Relaxed crystal structures

YNi2Al5 (Immm), relaxed in r2SCAN:
{"group": "Immm", "cell": {"a": 3.9, "b": 7.047, "c": 9.396}, "sites": [["Y", "2a", 0, 0, 0], ["Ni", "4j", 0.5, 0, 0.2563], ["Al", "2d", 0.5, 0, 0.5], ["Al", "8l", 0, 0.1891, 0.3417]]}

YNiAl4Ge2 (R-3m), relaxed in r2SCAN:
{"group": "R-3m", "cell": {"a": 4.071, "c": 30.847}, "sites": [["Y", "3a", 0, 0, 0], ["Ni", "3b", 0, 0, 0.5], ["Ge", "6c", 0, 0, 0.2764], ["Al", "6c", 0, 0, 0.423], ["Al", "6c", 0, 0, 0.189]]}

Y2NiAl4Ge2 (I4/mmm), relaxed in r2SCAN:
{"group": "I4/mmm", "cell": {"a": 4.131, "c": 19.324}, "sites": [["Ni", "2a", 0, 0, 0], ["Al", "8g", 0, 0.5, 0.067], ["Y", "4e", 0, 0, 0.1862], ["Ge", "4e", 0, 0, 0.3386]]}

Y2Mg3Ni2 (Cmmm), relaxed in r2SCAN:
{"group": "Cmmm", "cell": {"a": 3.81, "b": 21.261, "c": 3.722}, "sites": [["Ni", "4i", 0, 0.2148, 0], ["Y", "4j", 0, 0.3238, 0.5], ["Mg", "4i", 0, 0.0802, 0], ["Mg", "2c", 0.5, 0, 0.5]]}

Ca2YNi (Cmcm), relaxed in r2SCAN:
{"group": "Cmcm", "cell": {"a": 3.834, "b": 32.754, "c": 3.957}, "sites": [["Ni", "4c", 0, 0.0228, 0.25], ["Y", "4c", 0, 0.4558, 0.25], ["Ca", "4c", 0, 0.1215, 0.25], ["Ca", "4c", 0, 0.2928, 0.25]]}

Sr8YNi (Cmcm), relaxed in r2SCAN:
{"group": "Cmcm", "cell": {"a": 4.13, "b": 111.446, "c": 4.204}, "sites": [["Ni", "4c", 0, 0.0056, 0.25], ["Y", "4c", 0, 0.4882, 0.25], ["Sr", "4c", 0, 0.0352, 0.25], ["Sr", "4c", 0, 0.4363, 0.25], ["Sr", "4c", 0, 0.0923, 0.25], ["Sr", "4c", 0, 0.379, 0.25], ["Sr", "4c", 0, 0.1496, 0.25], ["Sr", "4c", 0, 0.3218, 0.25], ["Sr", "4c", 0, 0.2068, 0.25], ["Sr", "4c", 0, 0.2645, 0.25]]}

Sr8YNi (P-3m1), relaxed in r2SCAN:
{"group": "P-3m1", "cell": {"a": 4.195, "c": 63.395}, "sites": [["Ni", "2d", "1/3", "2/3", 0.0004], ["Y", "2c", 0, 0, 0.0257], ["Sr", "2d", "1/3", "2/3", 0.0782], ["Sr", "2d", "1/3", "2/3", 0.8652], ["Sr", "2c", 0, 0, 0.191], ["Sr", "2d", "1/3", "2/3", 0.2472], ["Sr", "2d", "1/3", "2/3", 0.6967], ["Sr", "2c", 0, 0, 0.3594], ["Sr", "2d", "1/3", "2/3", 0.4155], ["Sr", "2d", "1/3", "2/3", 0.5282]]}

Ba8YNi (P-3m1), relaxed in r2SCAN:
{"group": "P-3m1", "cell": {"a": 4.423, "c": 64.814}, "sites": [["Ni", "2d", "1/3", "2/3", 0.0005], ["Y", "2c", 0, 0, 0.0239], ["Ba", "2d", "1/3", "2/3", 0.0742], ["Ba", "2d", "1/3", "2/3", 0.8674], ["Ba", "2d", "1/3", "2/3", 0.1894], ["Ba", "2d", "1/3", "2/3", 0.7543], ["Ba", "2d", "1/3", "2/3", 0.3023], ["Ba", "2d", "1/3", "2/3", 0.6412], ["Ba", "2d", "1/3", "2/3", 0.4153], ["Ba", "2d", "1/3", "2/3", 0.5282]]}

Sr8YNi (R-3m), relaxed in r2SCAN:
{"group": "R-3m", "cell": {"a": 4.213, "c": 190.359}, "sites": [["Ni", "6c", 0, 0, 0.3335], ["Y", "6c", 0, 0, 0.0086], ["Sr", "6c", 0, 0, 0.3593], ["Sr", "6c", 0, 0, 0.7113], ["Sr", "6c", 0, 0, 0.0634], ["Sr", "6c", 0, 0, 0.4154], ["Sr", "6c", 0, 0, 0.7675], ["Sr", "6c", 0, 0, 0.1196], ["Sr", "6c", 0, 0, 0.4717], ["Sr", "6c", 0, 0, 0.8238]]}
